Relaxed surfaces of Mn3N (P6322)

Miller indices refer to the conventional cell with roughly a = 4.6 Å, c = 4.3 Å. A slab's termination, or an adsorbate's site, needn't be the most stable one. Unless it was free, the lattice is the bulk crystal's, which may come from another functional.

A (11-21) slab with O added as an adsorbate (48 Mn, 16 N and 1 O atoms, net moment 0.8 μB), relaxed in RPBE with the first 33 atoms held:
65
Lattice="8.3679 0 0 0 10.0769 0 0 0 22.6566" pbc="T T F"
N 7.078 9.91 6.099
Mn 2.766 3.222 6.73
Mn 6.945 8.186 6.708
N 1.406 1.77 6.829
Mn 5.438 3.188 6.829
Mn 1.264 8.21 6.806
Mn 4.242 8.189 6.838
Mn 0.127 3.191 6.896
N 5.564 6.795 6.852
Mn 0.046 0.434 7.141
Mn 5.607 0.356 7.078
Mn 1.411 5.381 7.084
Mn 2.745 0.484 7.25
Mn 4.219 5.418 7.307
Mn 6.942 5.531 7.265
N 6.978 3.726 7.91
N 2.791 8.78 7.926
Mn 4.141 2.02 8.821
Mn 1.439 2.069 8.799
Mn 0.011 7.099 8.823
Mn 2.758 7.09 8.827
Mn 5.502 7.157 8.845
Mn 7.057 2.029 8.906
N 5.566 0.716 9
N 1.381 5.72 9.023
Mn 5.627 4.338 9.242
Mn 1.387 9.44 9.22
Mn 2.81 4.424 9.251
Mn 8.322 4.352 9.33
Mn 4.176 9.396 9.28
Mn 6.984 9.465 9.259
N 2.794 2.67 10.092
N 6.978 7.692 10.065
Mn 4.14 6.012 10.815
Mn 2.793 0.902 10.893
Mn 5.57 0.925 10.939
Mn 0 0.974 10.871
Mn 7 5.938 10.904
Mn 1.44 6.02 10.917
N 5.568 4.646 11.126
N 1.379 9.648 11.152
Mn 1.32 3.237 11.336
Mn 4.203 3.26 11.322
Mn 6.966 3.285 11.341
Mn 2.86 8.338 11.271
Mn 8.331 8.331 11.34
Mn 5.632 8.29 11.365
N 6.988 1.595 12.223
N 2.808 6.638 12.227
Mn 2.777 4.825 12.878
Mn 6.926 9.895 12.91
Mn 0.02 4.951 12.959
Mn 4.239 9.922 13.019
Mn 5.545 4.981 13.057
Mn 1.44 10.01 13.078
Mn 0.076 2.155 13.323
N 1.406 3.543 13.303
Mn 4.306 7.174 13.261
N 5.605 8.575 13.324
Mn 5.47 2.157 13.36
Mn 1.314 7.174 13.352
Mn 2.796 2.183 13.455
Mn 6.953 7.173 13.451
N 2.904 0.461 14.06
O 8.344 6.285 14.355

A (11-21) slab with CO added as an adsorbate (1 C, 48 Mn, 16 N and 1 O atoms, net moment 2.8 μB), relaxed in RPBE with the first 33 atoms held:
66
Lattice="8.3679 0 0 0 10.0769 0 0 0 22.6566" pbc="T T F"
N 7.078 9.91 6.099
Mn 2.766 3.222 6.73
Mn 6.945 8.186 6.708
N 1.406 1.77 6.829
Mn 5.438 3.188 6.829
Mn 1.264 8.21 6.806
Mn 4.242 8.189 6.838
Mn 0.127 3.191 6.896
N 5.564 6.795 6.852
Mn 0.046 0.434 7.141
Mn 5.607 0.356 7.078
Mn 1.411 5.381 7.084
Mn 2.745 0.484 7.25
Mn 4.219 5.418 7.307
Mn 6.942 5.531 7.265
N 6.978 3.726 7.91
N 2.791 8.78 7.926
Mn 4.141 2.02 8.821
Mn 1.439 2.069 8.799
Mn 0.011 7.099 8.823
Mn 2.758 7.09 8.827
Mn 5.502 7.157 8.845
Mn 7.057 2.029 8.906
N 5.566 0.716 9
N 1.381 5.72 9.023
Mn 5.627 4.338 9.242
Mn 1.387 9.44 9.22
Mn 2.81 4.424 9.251
Mn 8.322 4.352 9.33
Mn 4.176 9.396 9.28
Mn 6.984 9.465 9.259
N 2.794 2.67 10.092
N 6.978 7.692 10.065
Mn 4.138 6.01 10.839
Mn 2.795 0.909 10.918
Mn 5.583 0.925 10.941
Mn 8.357 0.964 10.867
Mn 6.967 5.944 10.921
Mn 1.452 6.048 10.912
N 5.571 4.644 11.144
N 1.384 9.646 11.162
Mn 1.314 3.207 11.278
Mn 4.212 3.24 11.303
Mn 6.922 3.246 11.296
Mn 2.864 8.329 11.263
Mn 8.331 8.344 11.339
Mn 5.622 8.29 11.353
N 6.957 1.568 12.263
N 2.791 6.607 12.256
Mn 0.023 4.986 12.776
Mn 6.96 9.859 12.907
Mn 2.779 4.816 13.017
Mn 4.217 9.924 12.996
Mn 5.579 4.935 13.082
Mn 1.475 10.053 13.097
N 1.315 3.59 13.218
Mn 4.31 7.18 13.244
Mn 0.059 2.167 13.283
N 5.588 8.599 13.323
Mn 5.441 2.139 13.353
Mn 2.772 2.294 13.391
Mn 6.948 7.141 13.412
Mn 1.272 7.182 13.356
C 4.072 3.638 13.971
N 2.947 0.594 14.05
O 5.149 3.72 14.732

A (11-21) slab with N added as an adsorbate (60 Mn and 21 N atoms, net moment 3.5 μB), relaxed in RPBE with the first 41 atoms held:
81
Lattice="8.3679 0 0 0 10.0769 0 0 0 24.7507" pbc="T T F"
N 7.073 9.885 6.091
Mn 2.767 3.218 6.719
Mn 6.963 8.16 6.685
N 1.409 1.759 6.808
Mn 5.432 3.166 6.834
N 5.582 6.775 6.794
Mn 1.296 8.195 6.801
Mn 0.123 3.181 6.885
Mn 4.283 8.176 6.912
Mn 5.614 0.336 7.088
Mn 0.052 0.419 7.118
Mn 1.396 5.376 7.089
Mn 2.755 0.46 7.227
Mn 6.94 5.494 7.223
Mn 4.232 5.407 7.271
N 6.973 3.699 7.924
N 2.79 8.748 7.955
Mn 1.433 2.048 8.767
Mn 4.135 2.007 8.807
Mn 5.619 7.089 8.769
Mn 8.303 7.053 8.791
Mn 7.084 1.98 8.859
Mn 2.866 7.013 8.854
N 5.565 0.715 9.034
N 1.37 5.751 9.059
Mn 5.622 4.399 9.22
Mn 1.382 9.451 9.192
Mn 2.792 4.422 9.253
Mn 8.32 4.362 9.303
Mn 4.151 9.4 9.305
Mn 6.979 9.451 9.254
N 2.787 2.663 10.065
N 6.973 7.701 10.077
Mn 2.781 0.905 10.888
Mn 8.365 0.972 10.92
Mn 6.953 5.948 10.903
Mn 4.181 6.002 10.911
Mn 5.526 1.016 10.966
Mn 1.329 6.047 10.978
N 5.542 4.619 11.137
N 1.358 9.662 11.113
Mn 1.347 3.193 11.292
Mn 4.175 3.233 11.34
Mn 5.507 8.232 11.252
Mn 2.769 8.336 11.345
Mn 8.358 8.283 11.335
Mn 6.959 3.29 11.361
N 6.973 1.533 12.191
N 2.793 6.6 12.187
Mn 4.131 9.932 12.937
Mn 8.334 4.835 12.963
Mn 1.423 9.938 13.025
Mn 6.996 9.851 13.007
Mn 5.581 4.796 13.058
Mn 2.787 4.859 13.056
N 5.578 8.573 13.138
N 1.389 3.474 13.22
Mn 2.888 2.206 13.4
Mn 8.314 2.2 13.45
Mn 1.296 7.127 13.392
Mn 4.228 7.179 13.418
Mn 6.955 7.17 13.359
Mn 5.615 2.147 13.486
N 2.778 0.458 14.333
N 6.973 5.47 14.323
Mn 0.006 8.856 14.94
Mn 6.958 3.694 15.059
Mn 4.218 3.779 15.136
Mn 2.761 8.738 15.086
Mn 5.563 8.849 15.132
Mn 1.46 3.853 15.18
Mn 4.296 1.019 15.346
Mn 1.246 1.012 15.438
Mn 0.059 6.048 15.399
Mn 5.492 6.052 15.412
Mn 2.781 6.161 15.368
N 4.192 7.447 15.437
N 1.337 7.457 15.361
Mn 6.927 0.946 15.521
N 5.577 2.426 15.452
N 2.89 4.54 16.146

A (11-21) slab with O added as an adsorbate (60 Mn, 20 N and 1 O atoms, net moment 0.1 μB), relaxed in RPBE with the first 41 atoms held:
81
Lattice="8.3679 0 0 0 10.0769 0 0 0 24.7507" pbc="T T F"
N 7.073 9.885 6.091
Mn 2.767 3.218 6.719
Mn 6.963 8.16 6.685
N 1.409 1.759 6.808
Mn 5.432 3.166 6.834
N 5.582 6.775 6.794
Mn 1.296 8.195 6.801
Mn 0.123 3.181 6.885
Mn 4.283 8.176 6.912
Mn 5.614 0.336 7.088
Mn 0.052 0.419 7.118
Mn 1.396 5.376 7.089
Mn 2.755 0.46 7.227
Mn 6.94 5.494 7.223
Mn 4.232 5.407 7.271
N 6.973 3.699 7.924
N 2.79 8.748 7.955
Mn 1.433 2.048 8.767
Mn 4.135 2.007 8.807
Mn 5.619 7.089 8.769
Mn 8.303 7.053 8.791
Mn 7.084 1.98 8.859
Mn 2.866 7.013 8.854
N 5.565 0.715 9.034
N 1.37 5.751 9.059
Mn 5.622 4.399 9.22
Mn 1.382 9.451 9.192
Mn 2.792 4.422 9.253
Mn 8.32 4.362 9.303
Mn 4.151 9.4 9.305
Mn 6.979 9.451 9.254
N 2.787 2.663 10.065
N 6.973 7.701 10.077
Mn 2.781 0.905 10.888
Mn 8.365 0.972 10.92
Mn 6.953 5.948 10.903
Mn 4.181 6.002 10.911
Mn 5.526 1.016 10.966
Mn 1.329 6.047 10.978
N 5.542 4.619 11.137
N 1.358 9.662 11.113
Mn 1.344 3.189 11.286
Mn 4.18 3.234 11.333
Mn 5.514 8.231 11.27
Mn 0.001 8.281 11.335
Mn 2.768 8.333 11.344
Mn 6.965 3.301 11.369
N 6.971 1.541 12.188
N 2.78 6.583 12.175
Mn 8.334 4.883 12.948
Mn 4.14 9.929 12.927
Mn 2.793 4.832 12.996
Mn 1.427 9.894 13.033
Mn 6.983 9.861 12.993
Mn 5.563 4.834 13.061
N 1.375 3.495 13.215
N 5.556 8.53 13.183
Mn 2.885 2.23 13.411
Mn 8.327 2.186 13.448
Mn 4.123 7.22 13.445
Mn 7.072 7.284 13.414
Mn 5.627 2.156 13.488
Mn 1.421 7.212 13.483
N 2.804 0.507 14.311
N 6.979 5.547 14.291
Mn 6.934 3.763 15.028
Mn 2.777 8.782 15.01
Mn 4.239 3.779 15.136
Mn 0.049 8.883 15.075
Mn 5.539 8.914 15.137
Mn 1.435 3.87 15.168
Mn 4.303 1.031 15.363
N 5.607 2.432 15.438
Mn 0.104 6.097 15.351
N 1.423 7.484 15.439
Mn 1.316 1.04 15.457
Mn 5.494 6.091 15.462
Mn 6.949 1.021 15.569
Mn 2.806 6.123 15.564
N 2.892 4.404 16.162
O 8.348 0.14 16.46

A (11-21) slab (60 Mn and 20 N atoms, net moment 0.1 μB), relaxed in RPBE with the first 41 atoms held:
80
Lattice="8.3679 0 0 0 10.0769 0 0 0 24.7507" pbc="T T F"
N 7.073 9.885 6.091
Mn 2.767 3.218 6.719
Mn 6.963 8.16 6.685
N 1.409 1.759 6.808
Mn 5.432 3.166 6.834
N 5.582 6.775 6.794
Mn 1.296 8.195 6.801
Mn 0.123 3.181 6.885
Mn 4.283 8.176 6.912
Mn 5.614 0.336 7.088
Mn 0.052 0.419 7.118
Mn 1.396 5.376 7.089
Mn 2.755 0.46 7.227
Mn 6.94 5.494 7.223
Mn 4.232 5.407 7.271
N 6.973 3.699 7.924
N 2.79 8.748 7.955
Mn 1.433 2.048 8.767
Mn 4.135 2.007 8.807
Mn 5.619 7.089 8.769
Mn 8.303 7.053 8.791
Mn 7.084 1.98 8.859
Mn 2.866 7.013 8.854
N 5.565 0.715 9.034
N 1.37 5.751 9.059
Mn 5.622 4.399 9.22
Mn 1.382 9.451 9.192
Mn 2.792 4.422 9.253
Mn 8.32 4.362 9.303
Mn 4.151 9.4 9.305
Mn 6.979 9.451 9.254
N 2.787 2.663 10.065
N 6.973 7.701 10.077
Mn 2.781 0.905 10.888
Mn 8.365 0.972 10.92
Mn 6.953 5.948 10.903
Mn 4.181 6.002 10.911
Mn 5.526 1.016 10.966
Mn 1.329 6.047 10.978
N 5.542 4.619 11.137
N 1.358 9.662 11.113
Mn 1.34 3.188 11.285
Mn 4.182 3.232 11.33
Mn 5.517 8.235 11.274
Mn 8.362 8.283 11.341
Mn 6.963 3.297 11.365
Mn 2.769 8.336 11.352
N 6.974 1.538 12.189
N 2.791 6.581 12.172
Mn 8.336 4.879 12.949
Mn 4.138 9.921 12.947
Mn 2.786 4.83 12.994
Mn 1.444 9.884 13.03
Mn 6.971 9.854 12.992
Mn 5.567 4.836 13.057
N 1.38 3.487 13.217
N 5.551 8.525 13.194
Mn 2.901 2.225 13.39
Mn 7.05 7.264 13.396
Mn 5.617 2.154 13.483
Mn 8.316 2.198 13.451
Mn 1.435 7.191 13.478
Mn 4.119 7.222 13.465
N 2.79 0.505 14.326
N 6.975 5.531 14.297
Mn 6.939 3.742 15.023
Mn 2.76 8.786 15.029
Mn 0.047 8.878 14.973
Mn 4.235 3.789 15.126
Mn 1.429 3.871 15.166
Mn 5.578 8.906 15.162
Mn 0.094 6.109 15.343
Mn 1.248 1.029 15.419
Mn 4.303 1.027 15.368
N 5.588 2.448 15.441
Mn 6.948 0.985 15.537
Mn 5.481 6.083 15.451
N 1.393 7.51 15.452
Mn 2.774 6.122 15.567
N 2.892 4.397 16.159
